Relaxed structures: Sr2TiRuO6

The Ti and Ru atoms of Sr2TiRuO6 were arranged in different patterns on the sites that they share. All patterns used one cell of 20 atoms with 4 of these sites, and the atoms and the lattice relaxed.

Sr2TiRuO6 (I4/mmm), spin-polarized, relaxed in r2SCAN:
{"group": "I4/mmm", "cell": {"a": 5.539, "c": 7.825}, "sites": [["O", "4e", 0, 0, 0.2487], ["O", "8h", 0.2485, 0.2485, 0], ["Ru", "2b", 0, 0, 0.5], ["Sr", "4d", 0, 0.5, 0.25], ["Ti", "2a", 0, 0, 0]]}

Sr2TiRuO6 (I4/mmm), spin-polarized, relaxed in PBEsol:
{"group": "I4/mmm", "cell": {"a": 5.511, "c": 7.786}, "sites": [["O", "4e", 0, 0, 0.2489], ["O", "8h", 0.2488, 0.2488, 0], ["Ru", "2b", 0, 0, 0.5], ["Sr", "4d", 0, 0.5, 0.25], ["Ti", "2a", 0, 0, 0]]}

Sr2TiRuO6 (P4/mmm), P4/mmm order with 67% unlike pairs, relaxed in r2SCAN:
{"group": "P4/mmm", "cell": {"a": 5.567, "c": 3.855}, "sites": [["O", "1b", 0, 0, 0.5], ["O", "1d", 0.5, 0.5, 0.5], ["O", "4j", 0.2526, 0.2526, 0], ["Ru", "1a", 0, 0, 0], ["Sr", "2e", 0, 0.5, 0.5], ["Ti", "1c", 0.5, 0.5, 0]]}

Sr2TiRuO6 (P4/mmm), P4/mmm order with 67% unlike pairs, relaxed in PBEsol:
{"group": "P4/mmm", "cell": {"a": 5.535, "c": 3.841}, "sites": [["O", "1b", 0, 0, 0.5], ["O", "1d", 0.5, 0.5, 0.5], ["O", "4j", 0.2522, 0.2522, 0], ["Ru", "1a", 0, 0, 0], ["Sr", "2e", 0, 0.5, 0.5], ["Ti", "1c", 0.5, 0.5, 0]]}

Sr2TiRuO6 (P4/mmm), P4/mmm order with 33% unlike pairs, relaxed in r2SCAN:
{"group": "P4/mmm", "cell": {"a": 3.894, "c": 7.889}, "sites": [["O", "2e", 0, 0.5, 0.5], ["O", "2f", 0, 0.5, 0], ["O", "2g", 0, 0, 0.2457], ["Ru", "1b", 0, 0, 0.5], ["Sr", "2h", 0.5, 0.5, 0.2457], ["Ti", "1a", 0, 0, 0]]}

Sr2TiRuO6 (P4/mmm), P4/mmm order with 33% unlike pairs, relaxed in PBEsol:
{"group": "P4/mmm", "cell": {"a": 3.877, "c": 7.841}, "sites": [["O", "2e", 0, 0.5, 0.5], ["O", "2f", 0, 0.5, 0], ["O", "2g", 0, 0, 0.2462], ["Ru", "1b", 0, 0, 0.5], ["Sr", "2h", 0.5, 0.5, 0.2453], ["Ti", "1a", 0, 0, 0]]}
